Relaxed structures from a DFT study of a regular O atom near the interface of amorphous Al2O3 on amorphous InGa3Zn2O8

They can include metastable forms and reference structures, such as a clean host or a free molecule. Learned potentials proposed many of the starting structures, and made any amorphous part.

A reaction's end (Al52Ga30HIn10O158Zn20, charge +1), relaxed in r2SCAN:
271
Lattice="11 0 0 0 11 0 0 0 25.3497" pbc="T T T"
Ga 8.353 3.912 0.249
O 7.855 9.374 0.23
O 0.269 9.898 0.284
In 2.51 3.902 0.424
Zn 7.528 0.32 0.73
Zn 3.588 0.687 0.686
O 5.605 7.185 0.743
Ga 9.571 9.088 0.934
Ga 5.535 5.229 0.973
Ga 3.419 7.333 1.014
O 5.78 3.193 1.218
O 3.674 5.462 1.168
O 8.92 5.471 1.19
O 1.498 7.718 1.204
In 10.96 6.187 1.265
O 8.964 2.835 1.636
O 0.347 0.991 1.748
O 2.979 2.303 1.682
Zn 10.914 2.874 1.696
O 3.283 10.104 1.723
Zn 1.435 9.695 1.893
O 8.957 10.551 2.15
O 6.253 0.366 2.212
O 9.845 7.798 2.339
O 0.752 4.47 2.357
Ga 6.021 2.112 2.644
O 5.992 5.51 2.817
Zn 8.287 6.416 2.809
O 3.908 7.824 2.786
Ga 10.274 0.391 3.134
O 7.234 8.008 3.134
Zn 8.671 3.718 3.287
Ga 5.598 7.29 3.329
Ga 3.846 9.88 3.443
Ga 2.808 2.047 3.465
In 7.268 10.021 3.495
O 0.357 9.841 3.579
O 4.629 2.576 3.891
Zn 4.746 4.607 3.926
O 0.928 6.73 3.897
O 7.256 2.49 3.967
Ga 10.691 8.088 3.967
O 2.874 0.375 4.116
Ga 1.237 4.83 4.104
O 10.002 1.856 4.264
Zn 2.774 7.154 4.344
O 8.701 5.256 4.36
O 5.395 9.806 4.426
O 1.732 2.956 4.609
O 3.082 5.222 4.718
O 2.918 8.944 5.033
O 8.613 10.71 4.967
Zn 1.578 10.392 5.067
Ga 8.306 1.557 5.204
O 5.103 7.251 5.16
Ga 5.465 2.504 5.593
O 5.882 4.309 5.657
O 10.03 8.048 5.652
Zn 10.738 2.881 5.833
O 0.504 4.708 5.861
Ga 4.574 8.882 5.977
O 6.65 1.228 6.175
In 7.804 4.987 6.284
Zn 4.793 5.901 6.424
O 8.796 2.866 6.503
In 2.427 3.904 6.563
Zn 10.72 6.355 6.595
In 9.093 9.611 6.718
O 0.583 10.385 6.655
O 4.03 2.469 6.786
O 4.475 10.476 7.011
O 7.047 9.222 7.191
O 1.365 7.094 7.371
Ga 6.25 10.852 7.366
O 0.947 2.438 7.452
Zn 1.672 0.623 7.643
O 9.181 5.79 7.554
O 6.301 6.099 7.666
Ga 0.893 8.796 7.651
O 3.648 5.128 7.796
O 4.189 8.071 7.805
O 8.867 0.25 8.174
In 8.01 2.185 8.44
O 10.183 8.858 8.394
Ga 4.457 1.958 8.503
O 6.106 1.147 8.746
Zn 2.833 6.758 8.678
Ga 3.845 9.804 8.71
In 6.176 7.89 8.759
O 2.009 9.584 8.847
O 3.138 0.791 8.937
O 7.081 3.988 8.851
Ga 5.418 4.873 8.917
Ga 0.309 2.695 9.199
Zn 8.79 5.04 9.268
O 9.595 3.205 9.554
O 4.498 3.335 9.721
O 5.437 9.702 9.68
O 1.523 3.953 9.79
Ga 9.607 7.973 9.84
O 0.177 0.941 9.917
Ga 9.545 10.997 9.906
O 4.947 6.307 10.044
O 7.808 7.723 9.997
Zn 1.829 0.019 10.326
O 10.014 6.276 10.409
O 2.011 6.978 10.54
Zn 6.283 0.206 10.614
O 8.161 1.021 10.679
Ga 3 3.343 10.77
O 9.911 9.497 11.013
In 0.747 5.4 11.183
O 2.946 9.819 11.3
O 2.404 1.761 11.517
Zn 8.029 6.543 11.499
In 9.041 2.702 11.719
O 8.036 4.647 11.731
Ga 4.47 6.224 11.809
Ga 2.228 8.267 11.853
O 3.218 4.748 11.981
O 5.273 0.985 12.085
O 10.959 3.497 12.115
Zn 3.576 0.213 12.485
O 6.189 6.44 12.601
Ga 0.968 1.587 12.742
Ga 9.908 9.07 12.846
O 3.59 7.466 12.912
O 10.157 1.164 13.037
O 8.552 7.789 12.972
O 0.675 8.303 12.996
Al 7.004 4.678 13.161
Ga 6.048 2.053 13.318
O 5.447 3.806 13.307
O 0.643 5.641 13.289
O 7.741 2.758 13.416
O 1.845 0.066 13.477
Ga 6.811 8.107 13.593
Zn 3.577 4.02 13.732
O 6.641 9.914 13.708
Al 0.253 4.048 13.875
O 1.519 2.798 14.009
H 8.868 3.405 14.254
Al 0.717 7.054 14.279
O 9.795 9.886 14.501
O 9.661 3.871 14.65
O 7.447 5.541 14.707
Ga 9.717 0.736 14.797
Al 3.763 7.488 14.767
O 5.571 1.405 15.034
O 4.162 5.677 15.013
O 3.413 9.298 15.043
O 5.752 7.568 15.074
Al 2.038 10.461 15.101
Al 6.523 10.84 15.176
O 2.112 6.845 15.267
O 10.354 7.189 15.352
O 3.3 3.426 15.613
Al 5.833 5.746 15.643
Al 8.751 6.42 15.668
O 8.115 0.421 15.812
Al 1.601 2.509 15.844
O 0.868 4.296 15.819
Al 2.553 5.18 15.91
O 2.394 0.926 16.025
O 10.704 1.847 16.008
O 8.279 8.149 16.035
Al 10.022 8.872 16.031
O 0.753 9.622 16.044
Al 4.834 2.666 16.158
O 5.884 4.074 16.424
O 5.816 9.814 16.417
Al 9.901 3.527 16.457
Al 6.617 8.197 16.712
Al 4.147 9.369 16.679
O 9.043 5.139 16.877
O 8.209 2.826 16.981
O 4.15 7.662 17.03
O 6.738 6.335 17.14
Al 7.398 4.373 17.333
Al 8.054 1.164 17.459
O 2.659 5.324 17.645
O 3.018 10.18 17.645
O 4.441 1.908 17.654
O 1.686 2.574 17.775
Al 1.277 9.61 17.763
Al 2.814 1.005 17.92
O 10.264 9.076 18.052
O 10.444 3.456 18.22
Al 2.987 6.998 18.182
O 1.503 7.948 18.244
O 6.642 0.568 18.31
O 9.476 0.763 18.436
Al 1.312 4.328 18.405
O 6.936 8.522 18.427
Al 0.046 1.771 18.497
O 1.026 0.196 18.558
O 0.21 5.711 18.578
Al 7.34 6.813 18.907
Al 9.553 5.049 18.978
Al 10.857 7.412 18.955
O 7.615 4.762 19.054
O 9.088 6.854 19.063
Al 5.257 1.534 19.218
Al 9.555 10.209 19.327
Al 6.482 10.034 19.385
O 3.518 0.921 19.669
O 4.835 9.329 19.669
O 3.561 6.79 19.812
O 6.075 2.896 20.13
O 1.977 4.24 20.108
O 6.059 6.422 20.072
O 0.583 1.885 20.222
O 8.068 10.037 20.218
Al 1.093 0.139 20.467
Al 6.239 4.686 20.532
O 5.839 0.446 20.618
O 2.207 9.73 20.582
O 9.876 4.698 20.691
O 0.289 7.479 20.674
Al 5.014 7.812 20.665
O 10.55 10.3 20.747
Al 3.887 10.452 20.686
Al 3.039 5.489 20.861
Al 1.383 3.007 21.267
O 4.47 4.585 21.396
Al 6.673 1.802 21.498
Al 1.826 8.145 21.546
Al 0.137 5.822 21.561
O 6.364 8.55 21.625
O 3.688 8.204 21.9
Al 7.706 9.559 21.898
O 8.348 2.341 21.989
O 7.274 4.877 22.036
O 1.892 6.246 21.959
Al 8.958 4.207 22.165
O 1.103 0.401 22.26
O 2.774 2.437 22.26
O 0.489 3.966 22.412
O 4.016 10.928 22.486
Al 10.72 10.174 22.586
Al 4.219 3.377 22.673
O 9.197 9.053 22.721
O 9.867 6.033 22.782
O 7.197 0.094 22.853
O 5.712 2.445 22.852
Al 2.574 0.811 23.048
O 0.909 8.828 23.04
O 5.074 6.383 23.433
Al 8.53 1.352 23.481
Al 6.65 5.764 23.453
Al 4.285 7.905 23.506
Al 5.466 10.802 23.545
Al 9.319 7.471 23.563
O 10.04 0.476 23.871
O 9.313 3.777 23.966
Al 0.079 3.974 24.091
O 7.651 7.108 24.057
O 5.456 9.139 24.158
O 4.104 3.483 24.431
O 2.152 0.551 24.701
O 2.95 8.011 24.652
Al 5.763 2.599 24.783
O 6.686 4.575 24.835
Al 1.121 8.385 24.791
O 5.174 0.865 24.919
O 7.584 1.909 24.883
O 0.957 5.174 25.018
O 10.333 7.702 25.002
O 0.559 2.602 25.094
Al 6.648 8.191 25.084
Al 0.442 0.755 25.233

A reaction's end (Al52Ga30HIn10O158Zn20, charge +1), relaxed in r2SCAN:
271
Lattice="11 0 0 0 11 0 0 0 25.3497" pbc="T T T"
Ga 8.351 3.852 0.199
O 7.843 9.354 0.242
O 0.287 9.886 0.288
In 2.512 3.88 0.422
Zn 7.5 0.303 0.685
Zn 3.604 0.647 0.682
O 5.598 7.167 0.737
Ga 9.579 9.087 0.912
Ga 5.537 5.215 0.97
Ga 3.446 7.314 1.028
O 8.938 5.421 1.12
O 5.77 3.175 1.204
O 3.677 5.438 1.18
In 10.965 6.172 1.225
O 1.512 7.7 1.22
O 8.982 2.776 1.585
O 2.981 2.266 1.678
Zn 10.924 2.855 1.659
O 3.304 10.067 1.738
O 0.37 0.977 1.756
Zn 1.45 9.677 1.896
O 8.975 10.539 2.131
O 6.247 0.328 2.193
O 0.75 4.455 2.314
O 9.844 7.785 2.313
Ga 6.005 2.077 2.612
Zn 8.276 6.395 2.681
O 5.996 5.48 2.82
O 3.937 7.781 2.825
Ga 10.289 0.367 3.129
O 7.248 7.952 3.149
Zn 8.676 3.662 3.211
Ga 5.617 7.241 3.418
In 7.281 9.975 3.441
Ga 2.79 1.977 3.453
Ga 3.864 9.824 3.458
O 0.375 9.823 3.592
O 4.617 2.526 3.863
O 7.256 2.457 3.925
Zn 4.716 4.562 3.882
O 0.909 6.716 3.91
Ga 10.679 8.075 3.941
O 2.885 0.314 4.143
Ga 1.214 4.804 4.055
O 8.75 5.235 4.215
O 9.992 1.819 4.279
Zn 2.76 7.112 4.337
O 5.427 9.701 4.413
O 1.705 2.911 4.574
O 3.053 5.185 4.635
O 8.613 10.658 4.925
O 2.962 8.87 5.077
Zn 1.605 10.298 5.107
Ga 8.285 1.503 5.165
O 5.201 7.146 5.264
Ga 5.466 2.439 5.547
O 5.886 4.253 5.608
O 10.065 8.058 5.649
Zn 10.73 2.861 5.819
O 0.466 4.69 5.8
Ga 4.637 8.81 5.993
O 6.641 1.146 6.116
In 7.823 4.975 6.065
O 8.723 2.9 6.433
In 2.407 3.884 6.482
Zn 4.835 5.765 6.532
Zn 10.756 6.353 6.542
O 4.022 2.442 6.723
In 9.088 9.571 6.685
O 0.617 10.36 6.709
O 4.532 10.423 7.01
O 7.074 9.14 7.235
O 0.979 2.473 7.447
O 9.108 5.854 7.354
Ga 6.309 10.81 7.404
O 1.253 7.116 7.527
Zn 1.651 0.655 7.657
O 3.482 5.123 7.718
O 6.357 5.797 7.797
O 4.267 8.014 7.83
Ga 0.846 8.83 7.793
O 8.832 0.282 8.005
Ga 4.436 1.962 8.433
In 8.055 2.237 8.355
Zn 2.86 6.737 8.629
O 10.118 9.027 8.561
O 6.128 1.232 8.673
Ga 3.897 9.769 8.697
In 6.211 7.779 8.788
O 3.16 0.77 8.914
O 2.078 9.507 8.94
Zn 8.846 5.304 9.134
Ga 0.396 2.72 9.227
Ga 5.652 4.777 9.218
O 9.704 3.338 9.292
O 7.298 3.932 9.556
O 5.541 9.727 9.617
O 4.52 3.319 9.681
Ga 9.595 10.935 9.72
O 0.234 0.893 9.757
O 1.603 3.945 9.919
O 7.89 7.274 9.922
O 4.974 6.283 10.022
Ga 9.588 7.98 9.991
O 10.277 6.307 10.204
Zn 1.889 0.039 10.331
O 8.226 1.056 10.466
Zn 6.297 0.297 10.555
O 2.351 6.99 10.687
Ga 3.107 3.338 10.867
In 0.904 5.517 11.123
O 9.795 9.538 11.068
In 8.713 3.029 11.218
O 2.986 9.872 11.366
O 2.401 1.782 11.569
Ga 4.305 6.481 11.735
Zn 7.71 6.504 11.753
O 5.231 1.087 11.999
O 10.745 3.129 11.982
O 3.457 4.727 12.046
Ga 2.198 8.389 11.988
O 8.359 4.802 12.234
O 5.964 7.093 12.373
Zn 3.562 0.292 12.54
Ga 0.898 1.607 12.748
Ga 9.825 9.129 12.931
H 9.318 1.379 12.95
O 8.437 7.928 12.993
O 0.576 8.242 12.971
O 7.954 2.302 13.15
O 3.431 7.505 13.06
O 10.122 0.849 13.198
O 0.479 5.515 13.173
Ga 6.15 1.945 13.302
O 1.777 0.084 13.485
O 5.961 3.769 13.601
Al 10.864 3.928 13.59
Ga 6.673 8.335 13.566
Al 7.806 4.139 13.79
Zn 4.106 4.237 13.768
O 6.606 10.138 13.755
O 1.142 2.822 14.095
Al 0.647 6.924 14.212
O 9.774 9.821 14.647
O 9.474 3.898 14.656
O 7.498 5.616 14.803
Al 3.701 7.51 14.891
Ga 9.722 0.631 15.053
O 5.571 1.442 15.057
O 4.215 5.734 15.063
O 5.807 7.647 15.121
O 3.39 9.352 15.06
Al 2.01 10.491 15.126
O 2.044 6.725 15.204
Al 6.5 10.917 15.295
O 10.361 7.149 15.358
O 3.286 3.436 15.469
Al 5.894 5.814 15.649
Al 8.767 6.451 15.767
O 8.088 0.421 15.948
Al 1.513 2.528 15.858
Al 2.536 5.12 15.9
O 2.357 0.965 16.013
O 10.647 1.836 16.123
Al 4.812 2.72 16.149
Al 10.074 8.812 16.128
O 0.769 9.629 16.098
O 0.861 4.261 16.171
O 8.344 8.154 16.181
Al 9.879 3.567 16.456
O 5.859 4.127 16.464
O 5.804 9.836 16.483
Al 4.131 9.412 16.696
Al 6.663 8.238 16.752
O 4.022 7.687 16.937
O 8.155 2.857 17.019
O 9.023 5.158 16.963
O 6.709 6.378 17.206
Al 7.358 4.402 17.396
Al 8.026 1.217 17.563
O 4.416 1.949 17.645
O 2.712 5.321 17.629
O 3.012 10.227 17.666
O 1.671 2.531 17.82
Al 1.293 9.623 17.819
Al 2.793 1.044 17.931
O 10.269 9.072 18.098
Al 2.962 6.986 18.168
O 10.396 3.455 18.26
Al 1.258 4.342 18.253
O 1.497 7.954 18.274
O 6.6 0.594 18.355
O 9.45 0.778 18.502
Al 0.025 1.785 18.528
O 6.919 8.55 18.48
O 0.989 0.189 18.599
O 0.195 5.737 18.576
Al 9.55 5.054 18.986
Al 7.329 6.841 18.956
Al 10.845 7.418 18.995
O 7.584 4.782 19.109
O 9.075 6.867 19.117
Al 5.223 1.557 19.224
Al 6.457 10.054 19.435
Al 9.546 10.213 19.359
O 3.506 0.945 19.674
O 4.804 9.346 19.672
O 3.566 6.808 19.79
O 1.953 4.255 20.037
O 6.056 2.905 20.133
O 6.052 6.448 20.123
O 8.056 10.066 20.249
O 0.554 1.876 20.259
Al 1.064 0.14 20.495
Al 6.226 4.699 20.537
O 5.806 0.456 20.646
O 2.194 9.739 20.593
O 9.87 4.7 20.702
O 0.275 7.481 20.708
Al 4.991 7.831 20.669
Al 3.869 10.474 20.689
Al 3.022 5.481 20.801
O 10.535 10.283 20.782
Al 1.398 3.036 21.214
O 4.451 4.589 21.38
Al 6.654 1.814 21.492
Al 0.147 5.803 21.568
Al 1.823 8.138 21.551
O 6.335 8.598 21.631
O 1.907 6.239 21.935
O 3.675 8.203 21.91
Al 7.705 9.564 21.918
O 8.334 2.328 21.968
O 7.267 4.865 22.044
Al 8.944 4.186 22.146
O 2.766 2.433 22.236
O 1.088 0.38 22.293
O 0.529 3.981 22.392
O 4.001 10.927 22.495
Al 10.716 10.152 22.608
Al 4.201 3.384 22.656
O 9.19 9.037 22.742
O 5.698 2.453 22.848
O 9.884 6.006 22.811
O 7.199 0.088 22.878
Al 2.564 0.819 23.048
O 0.912 8.81 23.055
O 5.074 6.377 23.439
Al 8.536 1.359 23.47
Al 6.647 5.753 23.453
Al 4.279 7.894 23.506
Al 5.462 10.787 23.531
Al 9.324 7.45 23.564
O 10.028 0.462 23.894
O 9.329 3.715 23.927
Al 0.093 3.964 24.06
O 7.651 7.096 24.056
O 5.446 9.13 24.165
O 4.089 3.471 24.421
O 2.164 0.543 24.708
O 2.959 7.995 24.669
Al 5.746 2.594 24.762
O 6.682 4.56 24.829
Al 1.138 8.372 24.796
O 5.189 0.849 24.917
O 7.575 1.92 24.868
O 0.971 5.159 24.998
O 10.34 7.696 25.004
O 0.572 2.59 25.076
Al 6.638 8.176 25.075
Al 0.452 0.741 25.227

A reaction's end (Al52Ga30HIn10O158Zn20, charge +1), relaxed in r2SCAN:
271
Lattice="11 0 0 0 11 0 0 0 25.3497" pbc="T T T"
Ga 8.363 3.91 0.235
O 7.871 9.385 0.223
O 0.282 9.908 0.285
In 2.514 3.907 0.443
Zn 7.574 0.339 0.725
Zn 3.609 0.679 0.692
O 5.603 7.197 0.719
Ga 9.586 9.094 0.93
Ga 5.541 5.238 0.963
Ga 3.44 7.346 1.005
O 5.798 3.199 1.212
O 3.684 5.473 1.164
O 8.949 5.465 1.162
O 1.516 7.73 1.197
In 10.984 6.193 1.256
O 8.975 2.823 1.616
O 2.994 2.293 1.678
Zn 10.92 2.87 1.701
O 3.294 10.098 1.724
O 0.362 0.99 1.769
Zn 1.442 9.705 1.903
O 8.981 10.558 2.139
O 6.271 0.357 2.184
O 0.789 4.462 2.323
O 9.861 7.799 2.326
Ga 6.035 2.1 2.625
O 6.007 5.514 2.801
Zn 8.296 6.41 2.766
O 3.927 7.819 2.784
O 7.252 8.004 3.099
Ga 10.286 0.38 3.161
Zn 8.682 3.689 3.274
Ga 5.618 7.289 3.336
Ga 3.85 9.861 3.446
Ga 2.818 2.013 3.458
In 7.283 10.017 3.472
O 0.373 9.831 3.596
O 4.642 2.548 3.866
O 7.273 2.464 3.949
Zn 4.765 4.583 3.898
O 0.94 6.717 3.867
Ga 10.702 8.073 3.96
O 2.864 0.344 4.127
Ga 1.26 4.814 4.076
O 10.006 1.862 4.278
O 8.722 5.25 4.308
Zn 2.784 7.138 4.32
O 5.415 9.771 4.398
O 1.748 2.947 4.58
O 3.101 5.214 4.68
O 8.653 10.69 4.934
O 2.944 8.913 5.039
Zn 1.596 10.347 5.115
Ga 8.31 1.534 5.21
O 5.161 7.224 5.166
Ga 5.486 2.462 5.561
O 5.898 4.272 5.621
O 10.037 8.007 5.64
Zn 10.712 2.904 5.846
O 0.518 4.7 5.825
Ga 4.614 8.854 5.968
O 6.653 1.163 6.121
In 7.809 4.997 6.206
Zn 4.799 5.859 6.409
O 8.761 2.872 6.505
In 2.442 3.871 6.523
Zn 10.741 6.328 6.584
O 4.043 2.44 6.735
In 9.12 9.582 6.693
O 0.547 10.305 6.678
O 4.532 10.448 6.989
O 7.085 9.173 7.205
O 0.956 2.449 7.429
Ga 6.308 10.821 7.376
O 9.183 5.751 7.493
O 1.343 7.046 7.453
Zn 1.542 0.588 7.711
O 6.31 6.01 7.656
Ga 0.856 8.74 7.734
O 3.642 5.09 7.753
O 4.211 8.044 7.784
O 8.839 0.258 8.097
Ga 4.437 1.923 8.448
In 8.029 2.228 8.475
O 10.123 8.836 8.452
O 6.119 1.17 8.701
Zn 2.877 6.708 8.696
Ga 3.859 9.783 8.665
In 6.175 7.832 8.756
O 3.138 0.739 8.88
Ga 5.432 4.832 8.938
O 2.024 9.531 8.867
O 7.115 3.998 9.097
Ga 0.364 2.726 9.187
Zn 8.758 5.132 9.245
O 9.653 3.237 9.544
O 5.475 9.703 9.635
O 0.228 0.888 9.737
O 4.492 3.293 9.669
O 1.593 3.953 9.813
Ga 9.572 10.955 9.801
Ga 9.511 7.911 9.895
O 4.846 6.3 9.966
O 7.773 7.368 9.975
Zn 1.881 0.014 10.318
O 10.024 6.23 10.407
Zn 6.298 0.242 10.547
O 8.2 1.027 10.589
O 2.069 6.932 10.609
Ga 3.058 3.334 10.806
O 9.812 9.481 10.975
In 0.732 5.399 11.175
O 2.964 9.787 11.295
O 2.448 1.717 11.479
In 9.172 2.636 11.653
Zn 7.846 6.353 11.695
Ga 4.428 6.355 11.757
Ga 2.163 8.284 11.886
O 5.301 1.009 12.043
O 3.472 4.678 12.033
O 0.046 3.523 12.082
O 8.179 4.485 12.108
O 6.073 6.872 12.437
Zn 3.648 0.154 12.474
Ga 1.066 1.502 12.742
O 10.266 1.094 12.807
Ga 9.848 9.111 12.818
O 8.486 7.86 12.95
O 3.486 7.477 12.953
O 0.612 8.33 13.016
O 0.627 5.668 13.306
Ga 6.152 1.84 13.39
O 1.944 0.014 13.479
Ga 6.732 8.258 13.516
O 7.997 2.197 13.633
O 5.88 3.665 13.621
Al 7.642 4.096 13.723
Al 0.355 4.021 13.817
Zn 3.994 4.099 13.758
O 6.562 10.055 13.776
O 1.539 2.738 13.986
Al 0.67 7.08 14.314
H 9.588 5.081 14.418
O 9.722 10.039 14.405
Ga 9.432 0.943 14.547
O 9.601 4.114 14.494
O 7.529 5.577 14.777
Al 3.742 7.511 14.765
O 4.203 5.716 14.997
O 5.54 1.384 15.124
O 5.784 7.623 15.086
O 3.382 9.287 15.103
Al 2.019 10.465 15.126
O 2.095 6.84 15.279
Al 6.488 10.855 15.316
O 10.263 7.266 15.358
O 3.331 3.45 15.559
Al 5.888 5.803 15.59
O 10.565 1.99 15.743
Al 1.583 2.518 15.793
O 0.87 4.297 15.751
O 8.092 0.385 15.891
Al 2.564 5.17 15.865
Al 8.64 6.594 15.914
Al 9.959 9.03 15.914
O 2.336 0.94 16.041
O 0.689 9.663 16.037
O 8.257 8.351 16.109
Al 4.843 2.714 16.183
Al 9.897 3.562 16.419
O 5.871 4.159 16.482
O 5.742 9.842 16.52
Al 4.089 9.355 16.744
Al 6.576 8.268 16.753
O 8.189 2.861 16.924
O 9.082 5.156 16.893
O 6.891 6.412 17.09
O 4.181 7.646 17.066
Al 7.41 4.398 17.352
Al 8.059 1.202 17.472
O 2.66 5.314 17.608
O 4.404 1.954 17.67
O 1.642 2.596 17.747
O 2.947 10.195 17.656
Al 1.195 9.632 17.78
Al 2.776 1.024 17.922
O 10.305 9.135 18.143
O 10.425 3.47 18.197
Al 2.971 6.985 18.169
O 1.505 7.958 18.215
O 6.638 0.621 18.331
Al 1.333 4.345 18.407
O 9.479 0.83 18.461
O 6.915 8.539 18.477
O 1.005 0.243 18.584
Al 0.036 1.818 18.567
O 0.234 5.724 18.593
Al 7.36 6.851 18.941
Al 9.575 5.064 18.967
O 9.108 6.875 19.027
Al 10.872 7.444 18.954
O 7.623 4.795 19.059
Al 5.236 1.564 19.223
Al 6.469 10.069 19.413
Al 9.566 10.269 19.359
O 3.491 0.947 19.675
O 4.808 9.365 19.65
O 3.555 6.799 19.797
O 6.072 2.92 20.13
O 2.005 4.251 20.104
O 6.051 6.436 20.061
O 8.068 10.098 20.224
O 0.588 1.926 20.261
Al 1.098 0.171 20.492
Al 6.231 4.704 20.54
O 5.814 0.471 20.624
Al 5.006 7.841 20.636
O 2.193 9.75 20.589
O 9.884 4.717 20.683
O 0.288 7.501 20.677
Al 3.872 10.476 20.688
O 10.543 10.363 20.787
Al 3.047 5.513 20.865
Al 1.412 3.041 21.287
O 4.474 4.606 21.402
Al 6.674 1.819 21.496
Al 1.824 8.168 21.549
Al 0.14 5.843 21.563
O 6.372 8.591 21.57
O 3.693 8.22 21.887
Al 7.716 9.587 21.896
O 8.352 2.361 21.974
O 7.28 4.898 22.03
O 1.896 6.268 21.956
Al 8.963 4.227 22.157
O 1.119 0.427 22.282
O 2.79 2.462 22.28
O 0.505 4.002 22.412
O 4.016 10.942 22.488
Al 10.726 10.202 22.608
Al 4.231 3.406 22.688
O 9.2 9.071 22.724
O 7.201 0.121 22.843
O 9.859 6.048 22.774
O 5.72 2.469 22.852
O 0.915 8.848 23.043
Al 2.588 0.833 23.068
O 5.083 6.399 23.409
Al 8.544 1.384 23.473
Al 6.658 5.78 23.451
Al 4.294 7.92 23.492
Al 5.474 10.82 23.536
Al 9.326 7.488 23.562
O 10.043 0.494 23.881
O 9.326 3.771 23.95
O 7.656 7.127 24.049
Al 0.091 3.979 24.092
O 5.474 9.152 24.133
O 4.115 3.505 24.443
O 2.965 8.027 24.642
O 2.163 0.559 24.716
Al 5.769 2.609 24.782
O 6.697 4.592 24.83
Al 1.136 8.4 24.791
O 5.176 0.879 24.908
O 7.59 1.927 24.874
O 0.973 5.183 25.007
O 10.348 7.712 24.995
O 0.567 2.607 25.097
Al 6.656 8.211 25.078
Al 0.456 0.763 25.249
